Relaxed structures: In0.5625Al0.4375As0.875P0.125/InAs0.25P0.75 on InAs0.25P0.75(110)

Each layer is strained to the substrate's lattice, and an alloy is one quasirandom cell.

Bulk In0.5625Al0.4375As0.875P0.125, strained in its (110) plane (7 Al, 14 As, 9 In and 2 P atoms), relaxed in r2SCAN+rVV10:
32
Lattice="8.3934 0 0 0 11.87 0 0 0 8.2395" pbc="T T T"
As 6.4 4.449 0.911
As 2.104 10.321 0.922
As 1.997 4.564 1.019
In 4.231 5.975 0.991
Al 8.36 5.966 0.989
P 6.307 10.204 1.022
In 4.282 11.812 0.957
In 8.327 11.773 0.993
As 4.2 1.481 3.078
In 2.043 2.976 3.099
In 6.343 2.987 3.105
As 8.268 7.33 3.082
As 4.31 7.529 3.092
In 2.048 8.875 3.113
Al 6.337 8.907 3.056
As 8.384 1.34 3.181
As 2.004 4.59 5.16
In 4.239 5.985 5.184
Al 8.352 5.981 5.189
As 6.401 10.286 5.155
In 4.241 11.844 5.218
Al 8.357 11.805 5.189
As 6.392 4.473 5.272
As 2 10.406 5.268
As 8.274 1.461 7.118
P 4.313 1.587 7.216
In 2.095 2.939 7.2
Al 6.292 2.944 7.196
As 8.381 7.444 7.217
As 4.2 7.64 7.202
Al 2.051 8.881 7.196
Al 6.336 8.907 7.241

A superlattice of the two layers (14 Al, 36 As, 50 In and 28 P atoms), relaxed in r2SCAN:
128
Lattice="8.3934 0 0 0 11.87 0 0 0 33.2577" pbc="T T T"
As 6.405 4.519 0.999
As 1.987 4.558 0.98
In 4.214 5.975 0.986
Al 8.37 5.992 1.004
As 2.097 10.366 1.006
In 4.261 11.838 0.99
In 8.337 11.837 0.999
P 6.306 10.288 1.114
As 4.199 1.534 3.093
In 2.038 3.018 3.098
As 8.272 7.364 3.097
As 4.303 7.569 3.068
Al 6.34 8.945 3.095
As 8.388 1.378 3.205
In 6.349 3.02 3.153
In 2.04 8.911 3.171
In 4.242 0.015 5.23
As 2.004 4.632 5.162
In 4.239 6.029 5.176
Al 8.353 6.021 5.203
As 6.4 10.322 5.186
Al 8.357 11.841 5.211
As 6.392 4.518 5.308
As 2.002 10.451 5.312
As 8.271 1.503 7.136
P 4.313 1.627 7.231
In 2.095 2.979 7.205
Al 6.289 2.985 7.227
As 8.382 7.485 7.227
As 4.2 7.673 7.211
Al 2.054 8.92 7.228
Al 6.334 8.944 7.261
As 6.4 4.487 9.184
In 4.23 6.013 9.247
Al 8.359 6.002 9.231
As 2.105 10.36 9.19
In 8.326 11.813 9.25
In 4.28 11.856 9.217
As 1.995 4.601 9.267
P 6.303 10.245 9.272
As 4.199 1.534 11.336
As 8.265 7.365 11.315
Al 6.334 8.94 11.292
As 8.384 1.384 11.436
In 2.041 3.025 11.358
In 6.344 3.034 11.386
As 4.308 7.559 11.359
In 2.047 8.909 11.374
As 2 4.633 13.43
Al 8.348 6.025 13.419
As 6.396 10.333 13.369
Al 8.353 11.85 13.442
In 4.245 0.015 13.466
In 4.24 6.023 13.464
As 2.005 10.455 13.52
As 6.394 4.512 13.564
As 8.266 1.504 15.373
In 2.106 2.943 15.443
As 8.378 7.545 15.38
Al 2.069 8.933 15.444
Al 6.321 8.969 15.446
P 4.316 1.605 15.476
Al 6.274 2.989 15.502
As 4.207 7.662 15.503
P 6.283 4.39 17.428
As 2.114 10.334 17.436
P 6.287 10.291 17.431
In 4.262 0.008 17.493
In 8.33 5.935 17.494
In 4.259 5.965 17.524
In 8.339 11.804 17.48
As 2.108 4.469 17.558
P 4.225 1.444 19.615
As 8.373 1.456 19.608
In 6.254 2.993 19.577
P 4.226 7.367 19.648
P 8.365 7.368 19.611
In 2.103 8.79 19.564
In 6.292 8.873 19.588
In 2.147 2.928 19.668
P 2.104 4.424 21.731
P 6.291 4.421 21.692
In 4.206 5.889 21.729
In 8.386 5.887 21.706
As 2.106 10.333 21.681
P 6.289 10.33 21.696
In 8.344 11.821 21.743
In 4.248 11.852 21.71
P 4.219 1.455 23.797
P 8.372 1.456 23.796
In 2.099 2.892 23.774
In 6.295 2.949 23.783
P 4.221 7.372 23.798
P 8.37 7.365 23.801
In 2.101 8.783 23.785
In 6.292 8.865 23.793
As 2.105 4.425 25.901
P 6.29 4.422 25.874
In 4.245 5.933 25.892
In 8.346 5.925 25.918
As 2.106 10.337 25.884
P 6.288 10.327 25.901
In 8.348 11.826 25.858
In 4.243 11.861 25.897
P 4.224 1.445 28.006
As 8.374 1.449 28.007
In 2.143 2.922 28.04
In 6.258 2.983 27.978
P 4.222 7.377 27.994
P 8.37 7.368 28.036
In 2.096 8.793 27.994
In 6.298 8.879 28.027
P 2.107 4.425 30.097
P 6.289 4.43 30.072
In 4.203 5.895 30.075
In 8.389 5.882 30.131
As 2.104 10.33 30.109
P 6.291 10.322 30.148
In 8.347 11.815 30.144
In 4.245 11.854 30.107
In 6.306 2.95 32.145
P 4.215 7.383 32.138
P 4.215 1.479 32.183
P 8.375 1.459 32.19
In 2.086 2.927 32.166
In 2.085 8.766 32.203
In 6.306 8.841 32.241
P 8.372 7.31 32.282
